Relaxed structures: monolayer HfSe2 on AuAl2(111)

The learned potential PET-MAD placed the sheet on the contact. DFT then relaxed the sheet and the contact's outer planes.

The sheet on a slab of the contact (Al42Au21Hf9Se18), relaxed in r2SCAN+rVV10:
90
Lattice="11.2634 0 0 -5.6317 9.7544 0 0 0 28.0073" pbc="T T F"
Al 6.436 0.929 7.006
Al -0.805 2.322 7.006
Al 3.218 3.716 7.006
Al 7.241 5.109 7.006
Al 0 6.503 7.006
Al 4.023 7.896 7.006
Al -3.218 9.29 7.006
Au 0 0 7.703
Au 4.023 1.393 7.703
Au 8.045 2.787 7.703
Au 0.805 4.181 7.703
Au 4.827 5.574 7.703
Au -2.414 6.967 7.703
Au 1.609 8.361 7.703
Al 8.85 0.465 8.515
Al 1.609 1.858 8.515
Al 5.632 3.252 8.515
Al -1.609 4.645 8.515
Al 2.414 6.038 8.515
Al 6.436 7.432 8.515
Al -0.804 8.825 8.515
Al 0 0 10.281
Al 4.023 1.393 10.281
Al 8.045 2.787 10.281
Al 0.805 4.181 10.281
Al 4.827 5.574 10.281
Al -2.414 6.967 10.281
Al 1.609 8.361 10.281
Au 8.85 0.465 11.157
Au 1.609 1.858 11.157
Au 5.632 3.252 11.157
Au -1.609 4.645 11.157
Au 2.414 6.038 11.157
Au 6.436 7.432 11.157
Au -0.804 8.825 11.157
Al 6.436 0.929 11.917
Al -0.805 2.322 11.917
Al 3.218 3.716 11.917
Al 7.241 5.109 11.917
Al 0 6.503 11.917
Al 4.023 7.896 11.917
Al -3.218 9.29 11.917
Al 8.823 0.446 13.776
Al 1.558 1.848 13.775
Al 5.643 3.258 13.773
Al -1.629 4.652 13.784
Al 2.42 6.022 13.771
Al 6.423 7.446 13.772
Al -0.802 8.804 13.777
Au -0.85 2.32 14.48
Au 3.193 3.703 14.507
Au 7.225 5.144 14.491
Au 0.011 6.484 14.476
Au 4.02 7.888 14.484
Au -3.247 9.27 14.513
Au 6.445 0.919 14.556
Al 3.993 1.376 15.133
Al 11.185 0.009 15.281
Al 8.03 2.841 15.296
Al 0.764 4.155 15.271
Al 4.831 5.587 15.259
Al -2.384 6.973 15.288
Al 1.641 8.279 15.299
Se 9.775 0.555 17.721
Se 7.861 3.746 17.734
Se -1.593 7.095 17.738
Se 2.175 7.144 17.709
Se 5.969 7.056 17.733
Se 2.257 0.603 17.763
Se 5.954 0.587 17.788
Se 4.123 3.843 17.757
Se 0.382 3.852 17.752
Hf 4.108 6.009 19.342
Hf -5.267 9.231 19.347
Hf -1.523 2.687 19.358
Hf 2.278 2.738 19.365
Hf 5.953 2.721 19.37
Hf 0.345 6.039 19.355
Hf 7.802 5.993 19.352
Hf -1.543 9.294 19.379
Hf 2.22 9.271 19.359
Se -1.535 4.901 20.828
Se 0.365 1.659 20.882
Se 7.871 1.667 20.91
Se 2.208 4.941 20.866
Se 5.962 4.916 20.9
Se -3.412 8.138 20.898
Se 0.341 8.169 20.898
Se 4.103 8.169 20.886
Se 4.098 1.669 20.962

The sheet on a slab of the contact (Al56Au28Hf9Se18), relaxed in r2SCAN+rVV10:
111
Lattice="11.2634 0 0 -5.6317 9.7544 0 0 0 31.4779" pbc="T T F"
Al 8.85 0.465 7.011
Al 1.609 1.858 7.011
Al 5.632 3.252 7.011
Al -1.609 4.645 7.011
Al 2.414 6.038 7.011
Al 6.436 7.432 7.011
Al -0.804 8.825 7.011
Au 6.436 0.929 7.688
Au -0.805 2.322 7.688
Au 3.218 3.716 7.688
Au 7.241 5.109 7.688
Au 0 6.503 7.688
Au 4.023 7.896 7.688
Au -3.218 9.29 7.688
Al 0 0 8.512
Al 4.023 1.393 8.512
Al 8.045 2.787 8.512
Al 0.805 4.181 8.512
Al 4.827 5.574 8.512
Al -2.414 6.967 8.512
Al 1.609 8.361 8.512
Al 6.436 0.929 10.28
Al -0.805 2.322 10.28
Al 3.218 3.716 10.28
Al 7.241 5.109 10.28
Al 0 6.503 10.28
Al 4.023 7.896 10.28
Al -3.218 9.29 10.28
Au 0 0 11.143
Au 4.023 1.393 11.143
Au 8.045 2.787 11.143
Au 0.805 4.181 11.143
Au 4.827 5.574 11.143
Au -2.414 6.967 11.143
Au 1.609 8.361 11.143
Al 8.85 0.465 11.95
Al 1.609 1.858 11.95
Al 5.632 3.252 11.95
Al -1.609 4.645 11.95
Al 2.414 6.038 11.95
Al 6.436 7.432 11.95
Al -0.804 8.825 11.95
Al 0 0 13.739
Al 4.023 1.393 13.739
Al 8.045 2.787 13.739
Al 0.805 4.181 13.739
Al 4.827 5.574 13.739
Al -2.414 6.967 13.739
Al 1.609 8.361 13.739
Au 8.85 0.465 14.578
Au 1.609 1.858 14.578
Au 5.632 3.252 14.578
Au -1.609 4.645 14.578
Au 2.414 6.038 14.578
Au 6.436 7.432 14.578
Au -0.804 8.825 14.578
Al 6.436 0.929 15.361
Al -0.805 2.322 15.361
Al 3.218 3.716 15.361
Al 7.241 5.109 15.361
Al 0 6.503 15.361
Al 4.023 7.896 15.361
Al -3.218 9.29 15.361
Al 8.826 0.454 17.214
Al 1.563 1.855 17.213
Al 5.647 3.258 17.213
Al -1.622 4.651 17.227
Al 2.415 6.023 17.209
Al 6.432 7.444 17.205
Al -0.797 8.801 17.218
Au -0.845 2.321 17.935
Au 7.233 5.141 17.942
Au 0.011 6.484 17.931
Au 4.02 7.891 17.933
Au 6.447 0.92 18
Au 3.197 3.707 17.96
Au -3.237 9.272 17.961
Al 4.002 1.38 18.549
Al 4.833 5.59 18.646
Al 11.203 0.007 18.671
Al 8.034 2.837 18.739
Al 0.766 4.157 18.726
Al -2.382 6.97 18.732
Al 1.638 8.289 18.716
Se 9.744 0.533 21.24
Se 7.834 3.729 21.231
Se 0.363 3.828 21.241
Se 5.942 7.044 21.246
Se -1.612 7.078 21.232
Se 2.17 7.119 21.218
Se 2.22 0.576 21.28
Se 5.938 0.562 21.299
Se 4.097 3.816 21.277
Hf 9.716 2.671 22.85
Hf 0.33 6.015 22.84
Hf 4.087 5.987 22.847
Hf 7.788 5.977 22.845
Hf 2.25 2.72 22.864
Hf 5.936 2.7 22.868
Hf -5.3 9.215 22.86
Hf 2.202 9.241 22.865
Hf -1.569 9.27 22.872
Se -1.553 4.884 24.323
Se 0.337 1.648 24.388
Se 7.853 1.649 24.412
Se 2.181 4.921 24.372
Se 5.951 4.894 24.399
Se -3.433 8.115 24.401
Se 0.313 8.141 24.394
Se 4.078 8.144 24.405
Se 4.076 1.647 24.457
